Relaxed structures from a DFT study of these cases:
- a Si dangling bond (backed by two O and one Si) with added H near the interface of SiO2 on Si(111)
- a Si dangling bond (backed by two O and one Si) near the interface of SiO2 on Si(111)

They can include metastable forms and reference structures, such as a clean host or a free molecule. Learned potentials proposed many of the starting structures, and made any amorphous part.

A periodic cell (H7O85Si182, charge +1), relaxed in r2SCAN:
274
Lattice="11.5491 0 0 0 13.3358 0 -0.2515 0.7446 30.4363" pbc="T T T"
Si 9.542 3.628 0.544
Si 7.614 0.203 0.63
Si 9.591 10.267 0.649
Si 11.44 0.288 0.674
Si 1.957 3.454 0.72
Si 0.032 6.902 0.718
Si 3.752 6.935 0.724
Si 1.859 10.281 0.693
Si 5.61 10.34 0.671
Si 3.782 0.393 0.758
Si 5.674 3.603 0.797
Si 7.616 6.855 0.829
Si 7.593 9.171 1.323
Si 7.646 2.465 1.372
Si 11.459 2.512 1.421
Si 1.851 12.524 1.41
Si 1.896 5.719 1.47
Si 9.609 5.81 1.467
Si 11.498 9.143 1.459
Si 3.756 9.158 1.498
Si 5.675 12.528 1.487
Si 9.544 12.476 1.459
Si 5.659 5.819 1.563
Si 3.821 2.503 1.731
Si 7.622 9.165 3.728
Si 7.648 2.472 3.764
Si 11.475 2.497 3.799
Si 1.875 5.777 3.832
Si 9.59 5.806 3.822
Si 3.779 9.159 3.843
Si 11.49 9.151 3.81
Si 1.854 12.503 3.787
Si 5.695 12.503 3.841
Si 9.553 12.484 3.812
Si 5.687 5.823 3.894
Si 3.795 2.489 4.021
Si 1.828 1.366 4.64
Si 9.558 1.372 4.592
Si 7.643 4.698 4.579
Si 11.492 4.697 4.631
Si 1.856 8.019 4.589
Si 5.716 8.062 4.607
Si 9.546 8.051 4.557
Si 3.764 11.388 4.614
Si 7.625 11.368 4.583
Si 11.485 11.379 4.588
Si 5.746 1.371 4.657
Si 3.78 4.721 4.708
Si 7.65 4.691 6.943
Si 1.865 8.036 6.945
Si 9.579 8.061 6.929
Si 7.639 11.37 6.948
Si 11.487 11.379 6.948
Si 1.839 1.36 6.999
Si 5.733 1.361 7.003
Si 9.56 1.367 6.956
Si -0.056 4.704 6.98
Si 3.778 4.71 7.034
Si 5.71 8.071 6.967
Si 3.774 11.384 6.976
Si 5.722 3.598 7.749
Si 9.564 3.59 7.742
Si -0.056 6.933 7.742
Si 7.643 6.936 7.683
Si 1.847 10.254 7.742
Si 7.649 0.246 7.765
Si 11.463 0.249 7.779
Si 3.782 0.267 7.78
Si 1.849 3.585 7.782
Si 3.789 6.939 7.754
Si 5.71 10.285 7.758
Si 9.565 10.275 7.75
Si 7.949 7.119 9.999
Si -0.084 0.253 10.138
Si 5.716 3.518 10.093
Si 1.85 3.588 10.129
Si 9.556 3.589 10.088
Si -0.021 6.951 10.104
Si 3.733 6.964 10.101
Si 1.844 10.246 10.099
Si 5.712 10.277 10.115
Si 9.602 10.307 10.12
Si 3.777 13.578 10.148
Si 7.64 13.576 10.117
H 6.739 6.382 10.729
Si -0.087 2.482 10.899
Si 3.773 2.479 10.91
Si 7.657 2.458 10.907
Si 1.86 5.802 10.933
Si 9.649 5.803 10.901
Si 3.779 9.171 10.9
Si 7.671 9.248 10.936
Si 1.837 12.454 10.895
Si 5.715 12.485 10.945
Si -0.07 9.148 10.956
Si 9.543 12.502 10.974
Si 5.379 5.617 11.051
Si -0.087 2.477 13.244
Si 9.573 5.833 13.248
Si 3.757 9.153 13.237
Si 1.828 12.435 13.241
Si 7.66 2.445 13.253
Si 3.807 2.524 13.26
Si 1.865 5.811 13.299
Si -0.095 9.13 13.334
Si 7.646 9.157 13.299
Si 5.707 12.476 13.312
Si 5.643 5.767 13.376
Si 9.504 12.478 13.35
Si 1.875 1.357 13.868
Si 7.658 4.678 13.945
Si 5.711 1.391 14.041
Si -0.069 4.692 14.043
Si 5.686 8.044 13.964
Si 3.764 11.357 14.045
Si 9.571 1.377 14.14
Si 1.864 8.03 14.075
Si 9.518 8.01 14.149
Si 11.429 11.366 14.088
Si 7.587 11.349 14.212
Si 3.723 4.694 14.251
Si 1.922 1.338 16.152
Si 7.69 4.653 16.262
Si 5.689 8.038 16.285
Si 5.71 1.404 16.383
Si -0.027 4.712 16.391
Si 1.878 8.034 16.429
Si 3.736 11.341 16.392
Si 11.371 11.356 16.445
Si 9.6 1.402 16.534
Si 9.477 7.938 16.543
Si 7.549 11.326 16.64
Si 3.757 4.72 16.689
Si 1.763 10.273 17.119
Si 0.061 13.613 17.093
Si 3.793 13.579 17.055
Si 1.797 3.442 17.183
Si 5.799 3.632 17.178
Si 7.447 6.785 17.172
Si -0.041 6.924 17.192
Si 7.602 13.642 17.196
Si 9.612 3.674 17.26
Si 3.846 7.047 17.334
Si 5.552 10.153 17.299
Si 9.492 10.151 17.329
H 3.749 13.614 18.534
O 6.915 6.462 18.721
O 1.647 10.316 18.749
O 0.533 13.778 18.671
O 7.41 0.541 18.817
O 1.491 2.99 18.753
O 6.166 3.863 18.777
O 9.727 3.912 18.894
O 4.131 7.441 18.931
O 5.234 9.848 18.908
O 9.567 9.915 18.971
Si 0.162 6.829 19.527
Si 1.18 1.625 19.577
Si 6.567 5.167 19.669
H 1.203 5.845 19.902
Si 4.529 8.726 19.881
O 10.242 6.287 20.049
O 7.983 11.659 20.039
O 0.59 8.296 20.127
Si 9.525 4.829 20.232
Si 1.605 9.571 20.177
Si 8.024 13.264 20.168
O 2.532 1.092 20.277
Si 8.902 10.373 20.377
O 9.532 13.787 20.361
O 7.932 4.906 20.49
O 3.131 9.192 20.546
O 0.111 1.91 20.743
O 5.302 5.372 20.667
O 7.98 9.239 21.056
O 5.527 8.488 21.151
O 1.105 10.66 21.247
O 10.039 10.743 21.44
O 7.19 13.735 21.431
Si 10.62 0.9 21.462
O 4.772 1.388 21.535
O 10.165 4.175 21.54
Si 3.174 1.464 21.705
Si -0.133 11.303 22.044
O -0.16 12.915 21.971
O 2.725 2.963 22.138
Si 6.706 9.173 22.057
Si 5.179 5.522 22.278
Si 6.026 0.873 22.402
O 1.364 6.822 22.596
O 6.303 10.653 22.582
O 9.988 1.794 22.663
O 6.625 6.119 22.665
O 3.921 6.45 22.739
Si 10.438 3.35 22.89
O 2.657 13.773 22.854
H 0.584 7.227 22.981
O 5.113 4.116 23.075
O 6.619 2.024 23.35
O 0.431 3.394 23.271
O 5.553 13 23.335
Si 2 3.384 23.535
O 7.087 8.429 23.464
Si 2.543 6.348 23.607
O -0.02 10.843 23.573
Si 6.032 11.573 23.882
Si 7.01 6.907 24.008
Si 6 3.279 24.131
O 9.706 4.043 24.136
O 2.445 4.814 24.075
Si 2.282 0.705 24.418
O 8.412 6.349 24.626
O 2.378 2.295 24.668
O 0.756 13.613 24.678
O 7.225 4.074 24.789
O 4.821 11.032 24.797
O 7.337 11.748 24.841
O 2.295 10.871 24.935
H 9.866 13.071 24.859
O 5.779 6.618 25.046
O 2.383 7.162 25.007
Si 0.712 10.584 24.978
Si 8.639 4.785 25.061
O 0.57 9.022 25.309
O 5.043 2.832 25.353
O 3.311 13.236 25.366
Si 3.545 11.647 25.578
Si 11.109 13.066 25.626
Si 1.476 7.941 26.094
O 0.025 11.562 26.066
Si 7.545 11.979 26.433
O 9.076 4.676 26.615
Si 5.728 6.264 26.632
O 7.528 13.548 26.818
Si 5.093 3.244 26.915
O 8.946 11.296 26.88
O 10.925 13.989 26.93
O 5.801 4.701 27.024
O 0.356 7.122 26.958
O 7.037 7.031 27.147
O 2.478 8.603 27.185
O 3.759 11.419 27.17
O 4.36 6.792 27.278
O 6.371 11.259 27.25
O 3.628 3.314 27.57
O 5.913 2.121 27.727
O 8.48 2.425 27.804
O 10.93 3.172 27.795
O 10.639 9.371 27.789
Si 7.307 1.35 27.943
O 1.555 1.769 27.906
Si 9.414 3.726 27.882
Si -0.046 1.672 28.024
Si 3.765 8.085 28.019
O 4.909 9.219 28.041
Si 5.026 10.828 27.991
O 9.472 7.05 28.084
Si 10.913 7.782 28.064
Si 9.317 10.274 28.074
Si 7.973 7.627 28.282
O 8.075 9.24 28.251
Si 2.684 2.631 28.672
O 9.217 4.451 29.325
O 9.48 11.117 29.443
O 7.327 14.053 29.431
O 11.073 1.09 29.471
O 0.02 7.606 29.525
O 3.367 7.686 29.523
O 5.076 11.366 29.506
O 3.514 1.575 29.597
O 1.985 3.81 29.564
H 1.629 10.98 29.638
O 7.278 7.213 29.666
H 5.258 4.37 29.752

A periodic cell (H7O85Si182, net moment 1 μB), relaxed in r2SCAN:
274
Lattice="11.5491 0 0 0 13.3358 0 -0.2515 0.7446 30.4363" pbc="T T T"
Si 7.606 0.192 0.634
Si 9.533 3.618 0.551
Si 11.432 0.275 0.678
Si 1.947 3.443 0.727
Si 0.024 6.89 0.721
Si 3.747 6.925 0.729
Si 1.848 10.265 0.704
Si 5.604 10.327 0.682
Si 9.583 10.25 0.652
Si 3.773 0.38 0.765
Si 5.664 3.59 0.8
Si 7.609 6.843 0.833
Si 7.586 9.157 1.333
Si 7.636 2.454 1.378
Si 11.45 2.5 1.427
Si 1.842 12.511 1.418
Si 1.889 5.708 1.477
Si 9.603 5.799 1.475
Si 3.748 9.146 1.51
Si 11.487 9.127 1.472
Si 5.667 12.517 1.494
Si 9.536 12.457 1.454
Si 5.652 5.806 1.567
Si 3.811 2.49 1.738
Si 7.611 9.145 3.738
Si 7.638 2.459 3.771
Si 11.464 2.481 3.806
Si 1.867 5.762 3.841
Si 9.58 5.794 3.832
Si 11.475 9.129 3.825
Si 1.842 12.487 3.795
Si 5.685 12.489 3.848
Si 9.541 12.452 3.803
Si 5.678 5.808 3.9
Si 3.77 9.142 3.856
Si 3.786 2.475 4.029
Si 9.547 1.337 4.572
Si 1.818 1.351 4.647
Si 7.635 4.686 4.591
Si 11.481 4.683 4.642
Si 1.847 8.004 4.603
Si 5.707 8.046 4.621
Si 9.53 8.033 4.584
Si 7.612 11.348 4.589
Si 3.754 11.375 4.623
Si 11.473 11.358 4.595
Si 5.737 1.356 4.664
Si 3.772 4.706 4.717
Si 9.552 1.323 6.928
Si 1.831 1.345 7.005
Si 5.724 1.35 7.008
Si 3.777 4.703 7.045
Si 7.631 4.698 6.955
Si 11.487 4.693 6.994
Si 1.856 8.018 6.96
Si 5.711 8.041 6.981
Si 9.544 8.038 6.959
Si 7.624 11.348 6.954
Si 3.767 11.369 6.986
Si 11.475 11.357 6.956
Si 9.548 3.542 7.671
Si 11.473 6.928 7.749
Si 1.839 10.239 7.749
Si 7.636 0.223 7.764
Si 11.457 0.227 7.778
Si 3.777 0.255 7.783
Si 1.847 3.574 7.783
Si 5.721 3.582 7.76
Si 3.781 6.93 7.776
Si 7.631 6.92 7.766
Si 5.697 10.261 7.767
Si 9.551 10.257 7.762
Si 9.533 3.183 9.958
Si 1.845 3.591 10.128
Si 5.735 3.597 10.101
Si 3.789 6.913 10.123
Si 0.009 7.008 10.106
Si 7.586 6.999 10.134
Si 1.861 10.254 10.106
Si 5.678 10.268 10.126
Si 9.559 10.264 10.132
Si -0.077 13.53 10.139
Si 7.606 13.514 10.118
Si 3.78 0.28 10.151
H 9.541 4.699 10.531
Si -0.044 2.407 10.895
Si 7.585 2.375 10.896
Si 3.802 2.526 10.891
Si 1.869 5.806 10.922
Si 5.707 5.8 10.922
Si 3.769 9.132 10.886
Si 7.616 9.206 10.929
Si 1.869 12.451 10.89
Si 5.678 12.46 10.94
Si 9.591 6.243 11.032
Si -0.062 9.187 10.955
Si 9.528 12.466 10.967
Si -0.085 2.489 13.237
Si 3.822 2.549 13.238
Si 7.674 2.461 13.241
Si 3.767 9.159 13.227
Si 1.838 12.45 13.236
Si 1.886 5.824 13.283
Si 5.694 5.805 13.281
Si 9.592 5.888 13.317
Si -0.09 9.143 13.337
Si 7.64 9.182 13.295
Si 5.707 12.489 13.308
Si 9.507 12.481 13.343
Si 1.891 1.378 13.848
Si 7.67 4.702 13.932
Si 5.72 1.408 14.025
Si -0.044 4.708 14.028
Si 5.699 8.053 13.964
Si 3.77 11.363 14.039
Si 9.577 1.382 14.125
Si 1.873 8.042 14.066
Si -0.11 11.38 14.082
Si 3.776 4.732 14.192
Si 9.513 8.058 14.189
Si 7.589 11.364 14.21
Si 1.934 1.354 16.133
Si 7.704 4.668 16.251
Si 5.697 8.05 16.282
Si 5.721 1.418 16.367
Si -0.013 4.718 16.379
Si 1.888 8.044 16.421
Si 3.744 11.349 16.387
Si 11.383 11.372 16.44
Si 9.611 1.412 16.519
Si 3.78 4.74 16.642
Si 9.483 7.97 16.574
Si 7.555 11.34 16.639
Si 3.804 13.593 17.04
Si 1.771 10.281 17.114
Si 0.075 13.63 17.078
Si 1.821 3.459 17.162
Si 5.81 3.646 17.16
Si 9.622 3.683 17.246
Si 7.455 6.799 17.172
Si -0.033 6.933 17.184
Si 7.612 13.655 17.186
Si 3.856 7.056 17.323
Si 5.559 10.162 17.298
Si 9.504 10.182 17.345
H 3.757 13.634 18.519
O 0.549 0.463 18.66
O 1.528 3.007 18.741
O 6.918 6.47 18.723
O 1.652 10.316 18.748
O 7.426 0.557 18.811
O 6.159 3.871 18.768
O 9.737 3.912 18.887
O 4.132 7.444 18.93
O 5.238 9.855 18.911
O 9.587 9.975 18.994
Si 0.167 6.826 19.513
Si 1.2 1.645 19.561
Si 6.568 5.17 19.658
H 1.2 5.838 19.901
Si 4.532 8.729 19.875
O 10.246 6.288 20.044
O 0.598 8.288 20.127
O 7.967 11.681 20.077
Si 9.527 4.83 20.22
Si 1.609 9.566 20.171
Si 8.031 13.288 20.166
O 2.542 1.104 20.28
Si 8.901 10.402 20.395
O 9.548 13.789 20.356
O 7.933 4.903 20.48
O 3.136 9.193 20.549
O 0.127 1.928 20.729
O 5.308 5.373 20.667
O 5.531 8.487 21.149
O 7.986 9.25 21.057
O 1.098 10.648 21.245
Si 10.643 0.909 21.446
O 7.206 13.791 21.424
O 4.775 1.409 21.548
O 10.16 4.178 21.535
O 10.026 10.769 21.474
Si 3.176 1.477 21.709
Si -0.125 11.313 22.043
O -0.13 12.926 21.954
O 2.72 2.973 22.147
Si 6.709 9.172 22.053
Si 5.185 5.522 22.275
Si 6.035 0.89 22.402
O 1.373 6.81 22.593
O 6.302 10.647 22.587
O 10.012 1.795 22.656
O 6.632 6.114 22.668
O 3.931 6.452 22.743
Si 10.438 3.356 22.884
O 2.663 13.784 22.859
H 0.587 7.214 22.967
O 5.115 4.117 23.073
O 0.429 3.427 23.276
O 5.569 13.001 23.317
O 6.62 2.027 23.373
Si 1.997 3.396 23.541
O 7.092 8.425 23.46
Si 2.551 6.349 23.61
O -0.004 10.865 23.577
Si 6.038 11.577 23.879
Si 7.013 6.905 24.009
Si 5.993 3.285 24.141
O 9.688 4.032 24.129
O 2.458 4.818 24.088
Si 2.279 0.712 24.42
O 8.415 6.347 24.629
O 2.363 2.302 24.674
O 0.756 13.611 24.679
O 7.214 4.081 24.805
O 4.824 11.048 24.798
O 7.34 11.749 24.842
O 2.302 10.876 24.946
H 9.868 13.065 24.856
O 5.781 6.618 25.046
O 2.385 7.172 25.004
Si 0.719 10.592 24.982
Si 8.636 4.782 25.065
O 0.573 9.029 25.306
O 5.027 2.841 25.355
O 3.311 13.246 25.37
Si 3.55 11.658 25.584
Si 11.108 13.066 25.627
Si 1.475 7.945 26.093
O 0.029 11.566 26.073
Si 7.546 11.977 26.435
O 9.081 4.671 26.616
Si 5.723 6.262 26.632
O 7.528 13.546 26.819
Si 5.082 3.242 26.92
O 8.948 11.293 26.88
O 10.918 13.992 26.927
O 5.788 4.7 27.029
O 0.355 7.122 26.952
O 7.036 7.02 27.148
O 2.474 8.605 27.187
O 3.766 11.429 27.175
O 4.354 6.795 27.272
O 6.372 11.257 27.251
O 3.62 3.306 27.577
O 5.907 2.116 27.72
O 8.473 2.424 27.802
O 10.926 3.167 27.802
O 10.636 9.364 27.782
Si 7.302 1.347 27.946
O 1.549 1.762 27.906
Si 9.41 3.723 27.888
Si -0.051 1.667 28.029
Si 3.762 8.085 28.021
O 4.907 9.218 28.031
Si 5.028 10.826 27.996
O 9.471 7.043 28.078
Si 10.912 7.776 28.064
Si 9.315 10.265 28.072
O 8.072 9.231 28.235
Si 7.972 7.619 28.282
Si 2.677 2.62 28.681
O 9.209 4.447 29.328
O 9.474 11.1 29.443
O 7.318 14.05 29.431
O 11.067 1.079 29.471
O 0.015 7.599 29.524
O 3.367 7.685 29.523
O 5.078 11.355 29.512
O 3.505 1.562 29.6
O 1.975 3.799 29.568
H 1.616 10.962 29.648
O 7.278 7.21 29.666
H 5.245 4.356 29.756

A periodic cell (H7O85Si182, net moment 1 μB), relaxed in r2SCAN:
274
Lattice="11.5491 0 0 0 13.3358 0 -0.2515 0.7446 30.4363" pbc="T T T"
Si 9.543 3.631 0.549
Si 7.616 0.208 0.638
Si 11.442 0.292 0.681
Si 1.958 3.459 0.727
Si 0.035 6.906 0.722
Si 3.756 6.938 0.732
Si 1.867 10.288 0.691
Si 5.613 10.343 0.676
Si 9.594 10.271 0.652
Si 3.785 0.398 0.766
Si 5.676 3.608 0.804
Si 7.617 6.859 0.834
Si 7.597 9.176 1.329
Si 7.648 2.47 1.382
Si 11.46 2.516 1.429
Si 1.854 12.529 1.418
Si 1.898 5.723 1.479
Si 9.612 5.813 1.471
Si 3.76 9.162 1.506
Si 11.507 9.15 1.456
Si 5.677 12.532 1.494
Si 9.547 12.48 1.465
Si 5.662 5.823 1.573
Si 3.823 2.508 1.739
Si 7.627 9.169 3.733
Si 7.65 2.479 3.776
Si 11.476 2.502 3.808
Si 1.877 5.78 3.842
Si 9.592 5.812 3.827
Si 11.5 9.159 3.805
Si 1.857 12.508 3.795
Si 5.697 12.507 3.849
Si 9.555 12.488 3.82
Si 5.69 5.828 3.906
Si 3.784 9.161 3.851
Si 3.797 2.495 4.03
Si 1.831 1.372 4.649
Si 9.559 1.377 4.602
Si 7.646 4.705 4.594
Si 11.492 4.702 4.64
Si 1.86 8.023 4.598
Si 5.722 8.068 4.619
Si 9.56 8.062 4.552
Si 3.767 11.391 4.623
Si 7.627 11.371 4.591
Si 11.488 11.383 4.595
Si 5.747 1.374 4.668
Si 3.783 4.726 4.72
Si 9.585 8.064 6.919
Si 1.84 1.365 7.009
Si 5.731 1.366 7.014
Si 9.559 1.373 6.966
Si -0.056 4.707 6.989
Si 3.782 4.715 7.048
Si 7.649 4.707 6.959
Si 1.869 8.032 6.955
Si 5.721 8.067 6.979
Si 3.776 11.384 6.986
Si 7.641 11.371 6.957
Si 11.486 11.381 6.956
Si -0.058 6.935 7.748
Si 7.67 6.955 7.689
Si 1.847 10.252 7.748
Si 7.648 0.247 7.77
Si 3.781 0.265 7.787
Si 11.464 0.253 7.783
Si 1.851 3.59 7.791
Si 5.726 3.601 7.762
Si 9.561 3.596 7.75
Si 3.798 6.944 7.77
Si 5.713 10.283 7.766
Si 9.567 10.272 7.755
Si 7.97 7.152 9.992
Si -0.08 0.265 10.142
Si 5.698 3.505 10.104
Si 1.853 3.597 10.139
Si 9.548 3.595 10.098
Si -0.037 6.931 10.11
Si 3.731 6.95 10.116
Si 1.838 10.229 10.105
Si 5.716 10.275 10.123
Si 9.601 10.315 10.125
Si 7.638 13.576 10.123
Si 3.761 13.565 10.156
H 6.683 6.376 10.598
Si -0.085 2.492 10.892
Si 3.768 2.466 10.905
Si 7.649 2.457 10.898
Si 1.859 5.816 10.927
Si 9.633 5.811 10.891
Si -0.079 9.135 10.946
Si 3.784 9.162 10.89
Si 7.682 9.254 10.926
Si 1.829 12.437 10.89
Si 5.711 12.483 10.939
Si 9.553 12.511 10.966
Si 5.342 5.577 11.061
Si 7.657 2.447 13.245
Si -0.086 2.479 13.238
Si 9.567 5.829 13.238
Si 3.759 9.147 13.229
Si 1.826 12.433 13.237
Si 3.805 2.529 13.254
Si 1.867 5.809 13.293
Si -0.097 9.127 13.325
Si 7.642 9.157 13.288
Si 5.705 12.476 13.306
Si 9.505 12.481 13.342
Si 5.634 5.757 13.361
Si 1.877 1.356 13.862
Si 7.653 4.681 13.938
Si 5.708 1.391 14.032
Si -0.07 4.696 14.034
Si 5.689 8.034 13.952
Si 3.764 11.351 14.034
Si 9.569 1.378 14.129
Si 1.863 8.028 14.066
Si 9.514 8.007 14.136
Si 11.427 11.363 14.078
Si 7.588 11.347 14.2
Si 3.725 4.699 14.251
Si 1.92 1.336 16.148
Si 7.686 4.648 16.255
Si 5.686 8.032 16.274
Si 5.709 1.402 16.376
Si -0.029 4.707 16.383
Si 1.878 8.031 16.422
Si 3.735 11.336 16.382
Si 11.37 11.353 16.436
Si 9.599 1.4 16.524
Si 9.473 7.936 16.531
Si 7.547 11.323 16.628
Si 3.752 4.714 16.687
Si 3.793 13.575 17.048
Si 1.762 10.27 17.111
Si 0.059 13.61 17.087
Si 1.794 3.44 17.181
Si 5.796 3.629 17.176
Si 7.444 6.781 17.164
Si -0.044 6.922 17.181
Si 7.601 13.638 17.186
Si 9.608 3.671 17.252
Si 3.845 7.04 17.328
Si 5.551 10.147 17.288
Si 9.49 10.15 17.32
H 3.751 13.604 18.528
O 6.916 6.46 18.721
O 1.646 10.316 18.745
O 0.524 13.773 18.672
O 7.414 0.535 18.812
O 1.484 2.988 18.754
O 6.165 3.858 18.779
O 9.725 3.907 18.892
O 4.13 7.437 18.93
O 5.237 9.846 18.904
O 9.563 9.921 18.967
Si 0.16 6.827 19.512
Si 1.175 1.621 19.571
Si 6.568 5.165 19.663
H 1.201 5.845 19.894
Si 4.529 8.725 19.872
O 10.243 6.284 20.05
O 0.591 8.291 20.124
O 7.977 11.657 20.057
Si 9.524 4.826 20.225
Si 1.606 9.567 20.168
Si 8.022 13.264 20.164
O 2.528 1.089 20.275
Si 8.901 10.37 20.374
O 9.531 13.781 20.364
O 7.931 4.905 20.491
O 3.132 9.191 20.542
O 0.114 1.904 20.748
O 5.304 5.37 20.667
O 7.982 9.234 21.056
O 5.524 8.488 21.15
O 1.106 10.653 21.245
O 10.039 10.734 21.44
O 7.189 13.747 21.425
Si 10.621 0.894 21.462
O 4.768 1.392 21.536
O 10.162 4.17 21.537
Si 3.169 1.465 21.701
Si -0.132 11.295 22.039
O -0.161 12.908 21.973
O 2.72 2.963 22.138
Si 6.705 9.17 22.052
Si 5.18 5.519 22.275
Si 6.024 0.875 22.398
O 1.366 6.818 22.597
O 6.306 10.649 22.583
O 9.99 1.789 22.664
O 6.625 6.115 22.668
O 3.924 6.447 22.742
Si 10.435 3.347 22.886
O 2.656 13.774 22.853
H 0.586 7.227 22.977
O 5.111 4.114 23.075
O 0.427 3.396 23.274
O 5.554 12.998 23.327
O 6.613 2.021 23.355
Si 1.996 3.384 23.534
O 7.085 8.426 23.462
Si 2.544 6.345 23.609
O -0.017 10.838 23.571
Si 6.035 11.573 23.879
Si 7.009 6.906 24.009
Si 5.996 3.279 24.134
O 9.701 4.039 24.132
O 2.444 4.811 24.077
Si 2.282 0.705 24.416
O 8.412 6.347 24.626
O 2.375 2.295 24.668
O 0.758 13.609 24.68
O 7.223 4.072 24.791
O 4.823 11.033 24.795
O 7.337 11.753 24.84
O 2.297 10.872 24.935
H 9.868 13.073 24.864
O 5.78 6.618 25.049
O 2.384 7.159 25.01
Si 0.715 10.582 24.975
Si 8.638 4.783 25.061
O 0.576 9.021 25.308
O 5.039 2.836 25.356
O 3.313 13.236 25.364
Si 3.548 11.648 25.578
Si 11.111 13.065 25.63
Si 1.478 7.939 26.096
O 0.026 11.559 26.065
Si 7.545 11.979 26.434
O 9.078 4.676 26.614
Si 5.729 6.265 26.636
O 7.527 13.547 26.822
Si 5.091 3.245 26.919
O 8.947 11.296 26.878
O 10.933 13.986 26.935
O 5.802 4.701 27.025
O 0.354 7.122 26.958
O 7.04 7.03 27.148
O 2.48 8.6 27.186
O 6.37 11.257 27.246
O 3.761 11.421 27.169
O 4.362 6.793 27.281
O 3.628 3.317 27.574
O 5.912 2.12 27.726
O 8.478 2.426 27.794
O 10.93 3.171 27.79
O 10.638 9.371 27.788
Si 7.307 1.351 27.948
O 1.558 1.774 27.908
Si 9.414 3.726 27.883
Si -0.043 1.673 28.029
Si 3.766 8.085 28.024
O 4.91 9.22 28.037
Si 5.027 10.829 27.994
O 9.472 7.051 28.085
Si 10.914 7.783 28.068
Si 9.318 10.275 28.076
O 8.075 9.241 28.245
Si 7.973 7.628 28.286
Si 2.685 2.635 28.681
O 9.217 4.447 29.325
O 7.33 0.724 29.435
O 9.477 11.121 29.441
O 11.074 1.095 29.474
O 0.023 7.606 29.525
O 3.371 7.688 29.527
O 5.079 11.367 29.506
O 3.515 1.579 29.601
O 1.984 3.814 29.567
H 1.647 10.994 29.635
O 7.277 7.218 29.668
H 5.26 4.374 29.759
